Relaxed point defects in In7AlP8 (F-43m)

Each is one defect in a periodic cell, named by the atoms that it adds and removes. Nearby atoms may have rearranged, and its site needn't be the most stable one. Unless it was free, the lattice is the bulk crystal's, which may come from another functional.

Cr in place of one In atom (Al4CrIn27P32, charge +3, atomic moments summing to 3.1 μB), loosely relaxed in r2SCAN+rVV10:
64
Lattice="0 11.6628 0 -11.6628 0 0 0 0 11.6628" pbc="T T T"
In -11.627 0.019 0.008
Al -5.835 0 0.005
In -8.776 2.901 0.043
In -2.902 2.941 0.005
Al -0.033 5.792 0.04
In -2.909 8.752 0.004
P -7.228 1.394 1.402
P -1.399 7.231 1.397
P -4.412 10.291 1.396
P -1.33 1.583 1.547
P -10.416 4.294 1.528
P -4.385 4.373 1.464
P -7.312 7.268 1.453
P -10.203 10.187 1.46
In -8.766 0.028 2.898
In -2.879 0.033 2.905
In -5.853 2.932 2.919
Cr -0.011 2.873 2.937
In -8.78 5.798 2.9
In -2.894 5.827 2.893
In -5.807 8.753 2.907
In -0.009 8.752 2.917
P -1.325 4.261 4.234
P -10.378 1.49 4.335
P -4.36 1.477 4.369
P -7.228 4.449 4.436
P -4.428 7.201 4.436
P -10.199 7.298 4.37
P -7.299 10.215 4.372
P -1.392 10.273 4.435
In -5.8 0.012 5.812
Al -0.004 0.016 5.817
In -8.771 2.943 5.784
In -2.861 2.921 5.819
In -11.627 5.81 5.794
Al -5.833 5.836 5.837
In -8.733 8.747 5.842
In -2.91 8.756 5.805
P -1.38 1.394 7.238
P -4.415 4.431 7.201
P -7.222 7.227 7.235
P -10.271 10.279 7.211
P -7.301 1.47 7.257
P -10.204 4.372 7.304
P -1.442 7.272 7.257
P -4.373 10.198 7.293
In -2.911 0.021 8.737
In -5.804 2.915 8.738
In -2.907 5.835 8.727
In -8.744 5.851 8.75
In -11.649 8.748 8.744
In -8.733 11.661 8.719
In -0.004 2.931 8.763
In -5.84 8.754 8.75
P -10.198 1.453 10.191
P -7.314 4.356 10.226
P -4.365 7.291 10.199
P -1.451 10.223 10.219
P -4.426 1.391 10.295
P -1.408 4.444 10.264
P -10.291 7.187 10.307
P -7.223 10.276 10.263
In -5.816 5.836 11.641
In -8.744 8.753 11.627

Cr in place of one In atom (Al4CrIn27P32, charge +1, atomic moments summing to 1.9 μB), loosely relaxed in r2SCAN+rVV10:
64
Lattice="0 11.6628 0 -11.6628 0 0 0 0 11.6628" pbc="T T T"
In -8.773 2.873 0.012
Al -0.012 5.82 0.008
In -2.886 8.769 0.009
Cr -0.023 11.649 0.017
Al -5.842 11.653 0.009
P -1.331 1.357 1.328
P -10.323 10.331 1.325
P -7.231 1.39 1.397
P -10.263 4.436 1.386
P -1.392 7.226 1.391
P -7.302 7.314 1.44
P -4.43 10.271 1.382
P -4.361 4.361 1.454
In -8.772 0.015 2.895
In -11.626 2.899 2.895
In -5.843 2.927 2.922
In -8.743 5.839 2.897
In -2.92 5.846 2.914
In -5.81 8.747 2.909
In -0.021 8.777 2.895
In -2.891 11.66 2.879
P -1.454 4.357 4.349
P -10.281 1.377 4.443
P -4.35 1.464 4.353
P -7.233 4.442 4.435
P -4.453 7.214 4.443
P -10.214 7.306 4.351
P -7.3 10.201 4.354
P -1.398 10.276 4.433
In -5.82 0.004 5.82
In -8.755 2.92 5.819
In -2.901 2.919 5.841
In -11.655 5.827 5.83
Al -5.843 5.827 5.84
In -8.74 8.739 5.83
In -2.923 8.744 5.811
Al -0.011 11.653 5.836
P -1.389 1.388 7.233
P -4.438 4.433 7.22
P -7.23 7.225 7.232
P -10.269 10.269 7.217
P -7.307 1.453 7.294
P -10.218 4.346 7.317
P -1.451 7.312 7.295
P -4.358 10.202 7.305
In -5.818 2.91 8.739
In -8.751 5.833 8.747
In -2.916 5.832 8.731
In -5.836 8.747 8.748
In -2.899 0.024 8.768
In -0.024 2.885 8.794
In -11.629 8.766 8.764
In -8.774 11.65 8.755
P -7.311 4.34 10.201
P -4.352 7.301 10.208
P -4.45 1.377 10.281
P -1.405 4.443 10.27
P -10.285 7.212 10.281
P -7.227 10.276 10.261
P -1.326 10.331 10.311
P -10.353 1.301 10.35
In -2.907 2.895 11.635
In -5.836 5.824 11.646
In -8.772 8.773 11.622

Cr in place of one In atom (Al4CrIn27P32, charge -1, atomic moments summing to 3.2 μB), relaxed in r2SCAN+rVV10:
64
Lattice="0 11.6628 0 -11.6628 0 0 0 0 11.6628" pbc="T T T"
Al -5.845 0.009 0.019
In -2.843 2.886 0.025
In -8.812 2.956 0.044
Al -11.651 5.829 0.004
In -5.814 5.81 0.017
In -2.916 8.755 0.007
P -7.252 1.411 1.4
P -10.4 4.398 1.434
P -1.395 7.231 1.39
P -10.197 10.206 1.449
P -4.433 10.285 1.398
P -1.313 1.488 1.485
P -4.33 4.36 1.468
P -7.291 7.268 1.466
In -2.846 0.036 2.869
In -8.815 0.06 2.938
Cr -11.645 2.884 2.93
In -5.832 2.921 2.912
In -8.815 5.793 2.874
In -2.845 5.8 2.95
In -5.819 8.745 2.911
In -11.658 8.751 2.91
P -1.311 4.332 4.333
P -7.294 10.233 4.35
P -10.421 1.407 4.419
P -4.334 1.468 4.354
P -7.256 4.432 4.419
P -4.439 7.197 4.437
P -10.196 7.297 4.379
P -1.395 10.264 4.433
In -5.818 0.028 5.8
In -8.818 2.892 5.769
In -2.851 2.962 5.789
Al -5.847 5.81 5.823
In -0.009 5.85 5.836
In -2.925 8.749 5.808
In -8.726 8.759 5.823
Al -0.005 11.64 5.853
P -1.401 1.398 7.222
P -4.428 4.437 7.21
P -7.218 7.223 7.221
P -10.25 10.264 7.234
P -7.297 1.475 7.261
P -10.201 4.382 7.285
P -1.467 7.309 7.295
P -4.377 10.222 7.276
In -8.727 0.009 8.74
In -2.922 0.026 8.747
In -11.66 2.917 8.739
In -5.82 2.922 8.742
In -2.918 5.83 8.74
In -11.636 8.744 8.744
In -5.826 8.754 8.74
In -8.734 5.831 8.751
P -10.197 1.457 10.2
P -7.291 4.361 10.225
P -4.381 7.287 10.213
P -1.465 10.193 10.18
P -4.44 1.4 10.294
P -1.388 4.445 10.258
P -10.263 7.221 10.269
P -7.215 10.269 10.272
In -0.005 11.649 11.637
In -8.734 8.74 11.658

Cr in place of one In atom (Al4CrIn27P32, charge -3, atomic moments summing to 3.2 μB), relaxed in r2SCAN+rVV10:
64
Lattice="0 11.6628 0 -11.6628 0 0 0 0 11.6628" pbc="T T T"
In -0.04 0.043 0.026
In -2.867 2.869 0.036
Al -11.652 5.805 0.024
In -5.822 5.821 0.001
In -2.91 8.747 0.015
In -8.756 8.752 0
Al -5.856 11.654 0.023
In -8.794 2.956 0.054
P -7.242 1.391 1.394
P -10.338 4.421 1.411
P -1.397 7.212 1.391
P -4.434 10.283 1.387
P -1.338 1.56 1.533
P -4.357 4.365 1.461
P -7.287 7.287 1.457
P -10.212 10.217 1.458
In -2.848 0.048 2.849
Cr -11.525 2.935 2.914
In -5.851 2.916 2.917
In -8.791 5.784 2.868
In -5.81 8.748 2.904
In -0.016 8.746 2.916
In -8.798 0.048 2.957
In -2.872 5.79 2.963
P -1.349 4.298 4.281
P -10.345 1.407 4.426
P -4.339 1.468 4.352
P -7.244 4.44 4.437
P -4.45 7.209 4.448
P -10.197 7.286 4.367
P -7.279 10.21 4.357
P -1.392 10.287 4.434
In -5.814 0.023 5.803
In -8.796 2.876 5.78
In -2.857 2.973 5.784
Al -5.857 5.805 5.839
In -0.036 5.804 5.784
In -8.742 8.75 5.829
In -2.913 8.754 5.808
Al -11.644 11.661 5.829
P -1.396 1.393 7.201
P -4.434 4.443 7.211
P -7.226 7.216 7.215
P -10.26 10.268 7.227
P -7.28 1.468 7.282
P -10.214 4.372 7.275
P -1.454 7.298 7.283
P -4.376 10.211 7.283
In -8.741 0.001 8.745
In -2.913 0.02 8.74
In -5.812 2.925 8.743
In -0.018 2.911 8.743
In -8.754 5.826 8.741
In -2.911 5.82 8.74
In -5.852 8.748 8.744
In -11.641 8.75 8.743
P -10.201 1.463 10.21
P -7.293 4.366 10.207
P -4.373 7.293 10.201
P -1.456 10.206 10.197
P -4.45 1.385 10.282
P -1.393 4.442 10.273
P -10.275 7.217 10.272
P -7.223 10.274 10.277

Cr in place of one In atom (Al4CrIn27P32, charge -2, atomic moments summing to 3.6 μB), loosely relaxed in r2SCAN+rVV10:
64
Lattice="0 11.6628 0 -11.6628 0 0 0 0 11.6628" pbc="T T T"
Al -5.852 0.002 0.012
In -0.046 0.024 0.026
In -8.799 2.945 0.043
In -2.871 2.871 0.045
Al -11.645 5.801 0.028
In -2.917 8.748 0.007
P -7.253 1.395 1.403
P -10.349 4.391 1.434
P -1.404 7.223 1.393
P -10.212 10.204 1.45
P -4.427 10.291 1.388
P -1.322 1.569 1.536
P -4.365 4.376 1.459
P -7.287 7.288 1.458
In -2.85 0.074 2.849
Cr -11.519 2.903 2.928
In -5.845 2.925 2.921
In -8.804 5.8 2.857
In -5.803 8.749 2.901
In -0.013 8.752 2.922
In -8.796 0.026 2.954
In -2.867 5.787 2.96
P -1.33 4.283 4.261
P -10.33 1.405 4.419
P -4.345 1.478 4.366
P -7.253 4.441 4.432
P -4.446 7.208 4.439
P -10.212 7.285 4.378
P -7.269 10.203 4.364
P -1.4 10.287 4.432
Al -11.636 0.013 5.821
In -5.806 0.017 5.805
In -8.801 2.884 5.788
In -2.837 2.975 5.781
Al -5.853 5.827 5.83
In -0.04 5.793 5.789
In -8.74 8.748 5.82
In -2.918 8.752 5.806
P -1.392 1.396 7.226
P -4.433 4.439 7.199
P -7.233 7.228 7.234
P -10.26 10.268 7.222
P -7.269 1.475 7.268
P -10.213 4.38 7.288
P -1.452 7.3 7.276
P -4.378 10.203 7.286
In -8.742 0.022 8.72
In -2.92 0.017 8.743
In -5.8 2.921 8.741
In -2.915 5.83 8.728
In -11.639 8.746 8.742
In -0.007 2.923 8.762
In -8.754 5.829 8.755
In -5.838 8.753 8.754
P -10.212 1.445 10.21
P -7.292 4.352 10.203
P -4.376 7.28 10.206
P -1.461 10.199 10.191
P -4.443 1.387 10.289
P -1.412 4.448 10.271
P -10.284 7.215 10.28
P -7.238 10.278 10.263
In -5.836 5.815 11.66
In -8.753 8.745 11.654

Cr in place of one In atom (Al4CrIn27P32, atomic moments summing to 2.6 μB), relaxed in r2SCAN+rVV10:
64
Lattice="0 11.6628 0 -11.6628 0 0 0 0 11.6628" pbc="T T T"
Al -0.018 5.821 0.01
In -2.901 8.762 0.003
Al -5.839 11.651 0.008
P -1.373 1.314 1.363
P -7.232 1.394 1.386
P -4.357 4.348 1.446
P -10.272 4.428 1.382
P -1.404 7.221 1.401
P -7.319 7.309 1.442
P -10.346 10.296 1.37
P -4.444 10.261 1.399
In -8.797 0.017 2.873
In -11.655 2.868 2.867
In -5.837 2.911 2.909
In -8.753 5.825 2.904
In -2.919 5.828 2.917
In -5.831 8.74 2.914
In -0.005 8.763 2.897
In -2.9 11.653 2.895
P -7.316 10.214 4.344
P -10.292 1.382 4.448
P -4.37 1.444 4.36
P -1.446 4.346 4.352
P -7.226 4.438 4.429
P -4.444 7.216 4.446
P -10.207 7.298 4.362
P -1.401 10.261 4.439
In -8.748 2.913 5.811
In -2.915 2.908 5.829
In -11.661 5.835 5.821
Al -5.836 5.824 5.836
In -2.916 8.744 5.83
In -8.75 8.755 5.832
Al -0.015 11.647 5.842
In -5.834 11.659 5.823
P -1.394 1.397 7.228
P -4.426 4.44 7.225
P -7.226 7.23 7.222
P -10.266 10.275 7.234
P -7.288 1.461 7.288
P -10.202 4.374 7.281
P -1.445 7.306 7.31
P -4.356 10.216 7.31
In -5.815 2.917 8.744
In -8.75 5.846 8.745
In -8.756 0.02 8.758
In -2.875 0.01 8.789
In -11.638 2.898 8.753
In -2.909 5.833 8.751
In -11.652 8.789 8.79
In -5.839 8.754 8.75
P -7.29 4.374 10.199
P -4.372 7.298 10.21
P -10.266 1.391 10.267
P -4.446 1.382 10.279
P -1.384 4.424 10.258
P -10.287 7.212 10.28
P -7.234 10.273 10.269
P -1.374 10.288 10.341
Cr -11.646 0.016 11.634
In -8.759 2.902 11.64
In -2.874 2.872 11.648
In -8.8 8.791 11.647
In -5.832 5.832 11.661

Cr in place of one In atom (Al4CrIn27P32, charge +2, atomic moments summing to 1.3 μB), relaxed in r2SCAN+rVV10:
64
Lattice="0 11.6628 0 -11.6628 0 0 0 0 11.6628" pbc="T T T"
In -8.772 2.892 0.016
Al -0.011 5.828 0.005
In -2.879 8.785 0.002
Cr -0.006 11.648 0.02
Al -5.833 11.661 0.005
P -1.34 1.351 1.325
P -10.305 10.324 1.334
P -7.227 1.393 1.384
P -10.276 4.435 1.381
P -4.359 4.35 1.441
P -1.398 7.233 1.388
P -7.316 7.307 1.441
P -4.433 10.269 1.385
In -8.769 0.034 2.893
In -11.638 2.895 2.886
In -5.841 2.923 2.907
In -8.743 5.821 2.903
In -2.914 5.851 2.909
In -5.809 8.748 2.907
In -0.003 8.776 2.885
In -2.885 11.657 2.882
P -4.365 1.448 4.343
P -1.452 4.356 4.348
P -10.202 7.304 4.347
P -7.307 10.207 4.342
P -10.284 1.388 4.441
P -7.227 4.439 4.428
P -4.447 7.213 4.436
P -1.389 10.273 4.421
In -5.83 0.002 5.826
Al -0.004 -0.001 5.833
In -8.74 2.922 5.815
In -2.917 2.921 5.821
In -11.657 5.842 5.824
Al -5.838 5.823 5.832
In -8.739 8.752 5.829
In -2.912 8.751 5.806
P -1.398 1.399 7.216
P -4.429 4.441 7.221
P -7.224 7.227 7.219
P -10.268 10.274 7.221
P -7.313 1.454 7.311
P -10.209 4.35 7.303
P -1.451 7.312 7.294
P -4.351 10.212 7.295
In -5.804 2.922 8.741
In -2.903 5.836 8.735
In -8.747 5.859 8.742
In -5.835 8.761 8.734
In -2.891 0.028 8.761
In -0.014 2.892 8.767
In -11.635 8.772 8.76
In -8.763 11.642 8.772
P -7.319 4.347 10.198
P -4.357 7.313 10.195
P -10.351 1.306 10.337
P -4.445 1.381 10.272
P -1.386 4.438 10.259
P -10.289 7.215 10.272
P -7.219 10.272 10.269
P -1.325 10.336 10.306
In -2.891 2.9 11.62
In -8.769 8.773 11.617
In -5.817 5.847 11.651

One interstitial H atom (Al2HIn14P16, net moment 1 μB), relaxed in r2SCAN+rVV10 with the lattice free:
33
Lattice="-5.8474 -0.0097 5.8231 0.0138 0.0069 11.66 -11.6684 11.7062 11.653" pbc="T T T"
P -4.428 1.447 4.425
In -2.927 2.91 5.859
P -4.459 4.434 7.244
P -1.406 1.39 7.264
In -5.845 2.899 8.768
P -7.314 4.367 10.222
P -4.409 1.422 10.303
Al -5.794 0.044 11.724
In -5.856 5.825 11.694
In -11.702 11.672 11.704
P -1.476 1.485 13.128
P -4.379 4.368 13.136
P -7.321 7.313 13.11
In -3.013 0.038 14.548
In -11.616 8.665 14.501
In -5.855 2.914 14.596
In -8.767 5.829 14.567
H -11.962 11.403 14.948
P -12.789 10.562 15.813
P -7.23 4.46 16.09
P -10.219 7.271 16.066
In -14.57 8.762 17.373
In -8.738 2.951 17.472
Al -5.846 5.826 17.501
In -8.763 8.768 17.513
P -7.254 7.211 18.893
P -16.015 10.198 18.907
P -10.305 10.273 18.914
In -8.784 5.829 20.43
In -11.706 8.731 20.427
In -14.61 11.682 20.419
P -10.315 7.209 21.939
P -13.144 10.224 21.886

One interstitial He atom (Al4HeIn28P32), relaxed in r2SCAN+rVV10 with the lattice free:
65
Lattice="0 0 -11.6711 11.6711 0 0 11.6711 -11.6711 -11.6711" pbc="T T T"
In 14.585 -11.661 -20.43
P 18.962 -10.212 -18.971
P 13.06 -10.275 -18.909
Al 23.33 -11.663 -17.52
In 14.585 -8.754 -17.523
In 20.421 -8.754 -17.505
P 21.942 -10.275 -16.12
P 16.047 -10.209 -16.056
P 13.124 -7.299 -16.056
P 18.899 -7.232 -16.12
In 14.585 -11.666 -14.595
In 20.421 -11.661 -14.595
In 11.657 -8.754 -14.595
In 17.513 -8.754 -14.595
In 8.75 -5.847 -14.595
In 14.585 -5.842 -14.595
P 18.899 -10.275 -13.069
P 13.124 -10.209 -13.133
P 16.047 -7.299 -13.133
P 10.271 -7.232 -13.069
P 13.044 -4.459 -13.053
P 7.295 -4.38 -13.133
Al 17.511 -11.663 -11.669
In 14.585 -8.754 -11.666
In 20.421 -8.754 -11.684
Al 11.659 -5.844 -11.669
In 17.503 -5.836 -11.676
In 8.75 -2.918 -11.666
In 14.585 -2.918 -11.671
P 16.11 -10.275 -10.28
P 13.06 -7.232 -10.28
P 10.271 -4.443 -10.28
P 7.228 -1.393 -10.28
P 21.879 -10.212 -10.218
P 18.962 -7.295 -10.218
P 16.047 -4.38 -10.214
P 13.124 -1.457 -10.214
In 11.674 -8.754 -8.759
In 17.496 -8.754 -8.759
In 8.75 -5.829 -8.759
In 14.585 -5.847 -8.759
In 5.842 -2.918 -8.759
In 11.657 -2.918 -8.759
In 8.75 -0.007 -8.759
P 10.208 -7.295 -7.3
P 13.124 -4.38 -7.304
P 4.376 -1.457 -7.304
P 16.11 -7.232 -7.238
P 7.228 -4.443 -7.238
P 10.271 -1.393 -7.238
In 8.75 -2.918 -5.852
In 11.667 -5.836 -5.842
Al 17.511 -5.844 -5.849
In 14.585 -2.918 -5.847
In 5.832 0 -5.842
P 16.126 -4.459 -4.464
P 13.044 -1.377 -4.464
P 10.204 -4.38 -4.385
P 7.295 -1.457 -4.385
In 5.838 -2.918 -2.923
In 11.662 -2.918 -2.923
He 14.585 -2.918 -2.923
P 10.204 -1.457 -1.462
P 4.455 -1.377 -1.382
In 11.667 0 -0.005

One interstitial N atom (Al4In28NP32, net moment 1 μB), relaxed in r2SCAN+rVV10 with the lattice free:
65
Lattice="-0.0613 -0.0338 11.6912 -0.0613 -11.6912 0.0337 11.7182 -11.5951 -11.7198" pbc="T T T"
In 11.649 -20.36 -8.795
In 11.632 -14.517 -8.781
P 10.191 -18.888 -7.335
P 10.255 -12.981 -7.262
P 7.203 -16.077 -7.222
In 8.727 -20.361 -5.884
In 11.653 -17.431 -5.868
In 8.718 -14.511 -5.87
P 10.315 -21.849 -4.537
P 7.228 -18.801 -4.497
P 4.397 -16.095 -4.408
P 10.191 -15.964 -4.411
P 7.246 -13.094 -4.365
P 4.357 -10.2 -4.342
In 8.865 -11.593 -3.136
In 5.812 -8.567 -3.074
In 8.727 -17.414 -2.937
In 5.764 -14.544 -2.876
In 11.649 -14.503 -2.938
In 2.869 -11.67 -2.873
In 2.924 -5.796 -2.912
P 7.571 -9.93 -1.711
P 10.14 -13.06 -1.493
P 10.315 -18.761 -1.449
P 7.222 -16.032 -1.442
P 4.357 -7.299 -1.441
P 4.276 -13.144 -1.333
N 6.589 -10.804 -0.837
In 8.803 -20.197 -0.014
In 8.668 -14.527 -0.008
In 11.615 -11.606 -0.035
In 2.869 -8.768 0.029
Al -0.009 -5.789 0.018
In 5.809 -5.795 -0.007
In 2.829 -2.938 0.017
Al 5.581 -11.82 0.179
P 10.194 -16.07 1.374
P 10.14 -10.148 1.419
P 1.339 -7.231 1.407
P 7.128 -13.117 1.476
P 4.276 -10.308 1.503
P 7.246 -7.276 1.453
P 4.321 -4.378 1.473
P 1.379 -1.46 1.477
In 8.656 -17.463 2.904
In 8.668 -11.633 2.886
In 5.764 -8.765 2.903
In 2.863 -5.851 2.937
In 5.729 -14.619 2.978
In 2.768 -11.691 2.988
P 4.26 -13.148 4.429
P 7.222 -10.199 4.391
P 1.4 -4.376 4.392
P 1.3 -10.272 4.482
P 4.397 -7.232 4.454
Al 5.724 -17.483 5.842
Al -0.07 -11.692 5.839
In 5.748 -11.668 5.846
In 2.862 -8.762 5.846
In 2.863 -2.921 5.867
P 1.278 -13.082 7.281
P 1.407 -7.292 7.308
In -0.058 -8.752 8.768
P 1.326 -10.247 10.263
P 1.3 -4.466 10.289

One interstitial S atom (Al4In28P32S), relaxed in r2SCAN+rVV10 with the lattice free:
65
Lattice="0.0636 -0.0578 11.6991 0.0637 -11.6991 0.0578 11.7487 -11.7049 -11.5777" pbc="T T T"
P 10.402 -16.131 -10.174
In 11.748 -20.33 -8.779
P 10.302 -18.978 -7.202
P 10.271 -13.091 -7.209
Al 11.559 -23.131 -5.978
In 8.78 -8.756 -5.795
Al 5.934 -5.919 -5.804
In 11.807 -17.583 -5.715
In 8.822 -14.627 -5.747
P 10.271 -10.259 -4.377
P 7.372 -18.968 -4.321
P 10.319 -16.098 -4.293
P 7.348 -13.168 -4.299
P 4.616 -4.6 -4.347
In 5.908 -8.804 -2.88
In 2.966 -5.892 -2.864
In 8.918 -17.603 -2.801
In 5.99 -14.681 -2.787
In 8.822 -11.721 -2.841
In 11.754 -14.762 -2.706
In 3.2 -11.739 -2.622
P 10.319 -13.175 -1.37
P 4.446 -7.348 -1.402
P 1.443 -4.468 -1.359
P 10.466 -18.993 -1.279
P 7.465 -16.14 -1.328
P 7.305 -10.32 -1.326
P 4.679 -13.179 -1.169
In 8.908 -20.5 0.096
In 8.918 -14.667 0.135
In 2.99 -8.815 0.064
In 5.91 -5.89 0.064
In 2.966 -2.963 0.066
In 11.871 -23.452 0.173
Al 5.998 -11.722 0.15
P 1.482 -7.186 1.36
P 1.535 -13.156 1.514
P 7.372 -13.147 1.5
P 4.521 -10.344 1.476
P 10.302 -10.265 1.51
P 4.446 -4.425 1.521
P 7.449 -19.048 1.58
In 8.908 -17.564 3.032
In 5.972 -14.646 3.035
In 2.96 -11.704 3.027
In 8.844 -11.73 2.987
In 5.91 -8.811 2.984
In 2.99 -5.89 2.989
In 0.043 -2.905 2.957
P 1.378 -10.107 4.28
P 1.519 -4.391 4.427
P 4.458 -13.216 4.475
P 7.375 -10.282 4.456
P 4.521 -7.303 4.518
P 7.368 -16.2 4.551
In 5.931 -11.761 5.934
In 2.96 -8.854 5.877
In 3.2 -3.205 5.912
S 1.738 -12.153 6.327
P 1.535 -7.34 7.33
P 4.458 -10.302 7.39
P 2.028 -13.628 7.801
In 0.106 -8.841 8.778
P 1.583 -10.311 10.263
Al 0.109 -5.89 11.705

One interstitial Zn atom (Al4In28P32Zn, net moment 0.5 μB), relaxed in r2SCAN+rVV10 with the lattice free:
65
Lattice="0 0 -11.6906 11.7307 0.0229 0 11.7078 -11.7079 -11.6906" pbc="T T T"
In 14.664 -11.669 -20.478
In 20.526 -11.686 -20.478
P 13.127 -10.28 -18.958
P 19.061 -10.212 -19.022
Al 11.73 -11.689 -17.585
In 17.595 -11.677 -17.565
In 8.796 -8.769 -17.56
In 14.669 -8.751 -17.579
P 22.038 -10.301 -16.184
P 18.971 -7.234 -16.184
P 16.131 -10.213 -16.106
P 13.178 -7.26 -16.067
P 10.305 -4.387 -16.067
In 14.685 -11.684 -14.638
In 20.505 -11.671 -14.638
In 11.72 -8.872 -14.641
In 17.602 -8.768 -14.638
In 8.693 -5.845 -14.641
Zn 11.741 -5.823 -14.611
In 14.79 -5.802 -14.641
P 13.217 -10.244 -13.152
P 16.162 -7.299 -13.152
P 7.32 -4.348 -13.152
P 18.979 -10.293 -13.111
P 10.33 -7.235 -13.119
P 13.153 -4.412 -13.119
In 11.73 -11.689 -11.691
Al 17.595 -11.677 -11.708
In 14.67 -8.752 -11.698
In 20.497 -8.776 -11.711
In 5.876 -5.835 -11.691
Al 11.741 -5.823 -11.684
In 2.986 -2.871 -11.711
In 8.813 -2.895 -11.698
P 16.197 -10.28 -10.312
P 13.141 -7.223 -10.313
P 10.342 -4.424 -10.313
P 7.285 -1.367 -10.312
P 10.259 -10.235 -10.242
P 7.33 -7.306 -10.242
P 4.422 -4.364 -10.242
P 1.493 -1.435 -10.242
In 11.741 -8.768 -8.807
In 17.587 -8.747 -8.787
In 8.797 -5.823 -8.807
In 14.686 -5.823 -8.807
In 5.896 -2.9 -8.787
In 11.741 -2.879 -8.807
P 10.252 -7.313 -7.355
P 13.231 -4.334 -7.355
P 16.198 -7.21 -7.268
P 7.285 -4.437 -7.268
P 4.422 -1.435 -7.331
P 10.355 -1.367 -7.268
In 11.741 -5.823 -5.983
Al 5.876 -5.835 -5.895
In 2.956 -2.901 -5.87
In 8.814 -2.896 -5.889
P 4.511 -4.413 -4.494
P 1.444 -1.346 -4.494
P 7.352 -1.434 -4.415
In 11.762 -2.775 -2.95
In 5.881 -2.879 -2.947
P 10.266 -1.402 -1.462
P 4.503 -1.354 -1.421

One interstitial Co atom (Al4CoIn28P32, net moment 1 μB), relaxed in r2SCAN+rVV10 with the lattice free:
65
Lattice="-0.0241 0.007 -11.683 11.6593 -0.0241 0.0241 11.6593 -11.7001 -11.652" pbc="T T T"
In 14.555 -11.695 -20.397
In 11.649 -8.794 -20.402
P 18.932 -10.224 -18.972
P 13.028 -10.324 -18.872
In 17.495 -11.693 -17.504
In 14.555 -8.799 -17.502
In 8.718 -8.739 -17.502
In 11.66 -5.89 -17.493
P 10.246 -10.289 -16.155
P 7.196 -7.225 -16.116
P 4.435 -4.448 -16.109
P 16.033 -10.246 -16.037
P 13.098 -7.352 -16.022
P 10.209 -4.429 -16.035
In 11.635 -8.815 -14.553
In 17.484 -8.783 -14.575
In 8.742 -5.882 -14.58
In 14.552 -5.862 -14.571
In 5.846 -2.935 -14.585
In 20.41 -11.715 -14.456
P 13.125 -10.267 -13.113
P 16.019 -7.326 -13.112
P 13.03 -4.466 -13.054
P 7.302 -4.394 -13.126
P 10.209 -1.485 -13.091
P 4.435 -1.411 -13.072
P 18.863 -10.3 -13.029
P 10.263 -7.258 -13.049
In 8.74 -8.767 -11.66
Al 11.656 -5.867 -11.653
In 5.819 -5.842 -11.678
In 14.552 -2.949 -11.658
In 0.001 -0.003 -11.654
In 14.566 -8.788 -11.644
In 8.742 -2.94 -11.638
P 16.087 -10.318 -10.259
P 13.044 -7.266 -10.254
P 10.263 -4.471 -10.262
P 7.196 -1.404 -10.295
P 10.21 -10.228 -10.21
P 18.929 -7.33 -10.19
P 4.36 -4.384 -10.218
P 13.098 -1.498 -10.168
In 8.74 -5.86 -8.753
In 5.825 -2.921 -8.761
In 8.718 -0.018 -8.781
In 17.462 -8.787 -8.733
In 14.566 -5.876 -8.732
In 11.635 -2.967 -8.705
P 10.21 -7.31 -7.292
P 13.125 -4.407 -7.253
P 4.374 -1.459 -7.299
P 16.087 -7.261 -7.202
P 7.204 -4.467 -7.244
P 10.246 -1.365 -7.231
Al 17.482 -5.877 -5.805
In 8.751 -3.04 -5.829
In 2.95 -2.935 -5.82
Al 11.7 -0.081 -5.763
Co 9.259 -0.471 -5.373
P 1.449 -1.422 -4.422
P 7.311 -1.45 -4.394
In 11.672 -2.937 -2.907
In 2.95 -0.024 -2.909
Al 5.823 -0.015 0.009

One interstitial Ni atom (Al4In28NiP32), relaxed in r2SCAN+rVV10 with the lattice free:
65
Lattice="-0.0205 -0.0205 -11.6554 11.6796 0.0058 0.0205 11.6532 -11.6942 -11.6554" pbc="T T T"
P 16.081 -10.325 -21.91
In 11.638 -8.807 -20.401
P 13.033 -10.317 -18.881
P 18.924 -10.28 -18.946
P 10.155 -7.369 -18.942
In 14.556 -8.795 -17.49
In 20.365 -8.831 -17.461
In 11.626 -5.911 -17.501
P 10.279 -10.311 -16.089
P 18.867 -7.27 -16.086
P 10.168 -4.45 -16.052
P 16.08 -4.483 -16.086
P 16.026 -10.241 -16.028
P 13.109 -7.324 -16.028
In 20.296 -11.693 -14.583
In 11.644 -8.774 -14.565
In 17.48 -8.78 -14.562
In 8.714 -5.899 -14.583
In 14.571 -5.871 -14.562
In 11.657 -3.054 -14.583
In 5.777 -2.963 -14.583
P 13.127 -10.224 -13.109
P 16.035 -7.315 -13.093
P 7.273 -4.404 -13.137
P 18.873 -10.286 -13.027
P 10.258 -7.248 -13.048
P 13.065 -4.478 -13.027
In 8.74 -8.776 -11.671
In 5.82 -5.856 -11.664
In 2.901 -2.937 -11.671
In 8.745 -2.931 -11.699
In 14.576 -8.774 -11.63
Al 11.65 -5.864 -11.649
Al 5.813 -0.027 -11.649
P 13.046 -7.249 -10.255
P 10.25 -4.463 -10.284
P 7.214 -1.427 -10.284
P 21.876 -10.234 -10.195
P 18.956 -7.313 -10.187
P 16.037 -4.395 -10.187
P 13.117 -1.475 -10.195
In 11.639 -2.944 -8.765
In 8.732 -0.038 -8.765
In 17.487 -8.775 -8.735
In 8.734 -5.852 -8.744
In 14.575 -5.863 -8.735
In 5.825 -2.942 -8.744
In 2.891 -0.018 -8.745
P 13.091 -4.405 -7.291
P 4.328 -1.501 -7.286
P 10.26 -1.417 -7.255
P 16.104 -7.246 -7.215
P 7.222 -4.455 -7.22
Al 11.648 -0.029 -5.865
Al 17.5 -5.85 -5.824
In 14.54 -2.965 -5.806
In 8.757 -2.92 -5.837
In 5.787 -0.031 -5.846
P 7.247 -1.489 -4.396
P 1.386 -1.377 -4.434
Ni 11.169 -0.508 -3.525
In 2.923 -0.013 -2.91
P 10.247 -1.43 -1.507
P 4.449 -1.399 -1.393
In 0.002 -0.001 -0.02
